Trigonal Zr2TiFe3 from first principles

This crystal was derived from Zr2VFe3 (R-3m; itself a constructed crystal) by replacing V by Ti.

We optimised the atoms and lattice with plane-wave r2SCAN in our DFT code, keeping the symmetry. We then ran PBEsol+SOC (VASP) on the result. For comparison we relaxed it with PBEsol (our DFT code) and the machine-learned potential PET-OMat-S.

Computing times, on virtual CPUs of a shared AMD EPYC server
Method | k-points | One run
r2SCAN (our DFT code) | 9×9×9 | 1.7 min on 1 CPU
PBEsol (our DFT code) | 9×9×9 | 49 s on 1 CPU
PBEsol+SOC (VASP) | 9×9×9 | not given
mTASK (VASP) | 9×9×9 | not given
r2SCAN (our DFT code, second run) | 9×9×9 | 55 s on 1 CPU
PET-OMat-S | n/a | under 1 s on 1 CPU
PBEsol+DMFT (w2dynamics) | 10×10×10 | not given
One run is the wall time to compute the 6-atom cell from scratch, at fixed geometry with those k-points, plus any analysis of its bands, orbitals and charges, which differs between methods. DMFT's k-points and times are for primitive cells, which can have fewer atoms, and one run covers its bands and all the iterations of its loop.

r2SCAN tends to overstate a metal's moments. The density of states is a broadened average over interpolated bands, and can be 20% or more from the value at the Fermi level itself. Bulk Zr2TiFe3 was computed with parallel spins. At its relaxed geometry under PBEsol, one antiparallel start ends within 15 meV per magnetic atom, so the true order is left open. That test may not hold for r2SCAN, which finds much larger moments. A review of the runs doubts the spin moment per atom from PBEsol+SOC (VASP), as the result may owe much to the strain of another method's geometry.

The crystal is trigonal (R-3m). Its primitive cell in fractional coordinates:
a, b, c = 5.107, 5.107, 5.107 Å; α, β, γ = 60.41°, 60.41°, 60.41°
Ti 0 0 0
Fe 0 0 0.5
Fe 0.5 0 0
Fe 0 0.5 0
Zr 0.3762 0.3762 0.3762
Zr 0.6238 0.6238 0.6238

Formation energy (eV/atom): PBEsol gives −0.300, PET-OMat-S gives −0.256
Spin moment per atom (μB): PBEsol gives 0.46, PBEsol+SOC gives 0.52
Volume per atom (Å³): PBEsol gives 14.64, PET-OMat-S gives 15.27
Bulk modulus (GPa): PBEsol gives 159, PET-OMat-S gives 125
Density of states at E_F (states/eV per atom): PBEsol gives 0.90, PBEsol+SOC gives 0.83
Shear modulus (GPa): PBEsol gives 57, PET-OMat-S gives 46

The hybrid HSE06 in our DFT code has no result, as its electronic state failed the program's own checks. Dynamical mean-field theory (PBEsol+DMFT in w2dynamics; U = 6.6 eV and J = 0.82 eV on Fe d; U = 3.7 eV and J = 0.57 eV on Ti d) describes the paramagnet at 600 K. Such results depend on U and J. The paramagnet is a metal whose quasiparticles are damped, so its mass enhancement is rough. It has a mass enhancement of 2.0 and unscreened d moments of up to 0.9 μB.

At 0 K, r2SCAN finds no imaginary vibration at the zone centre.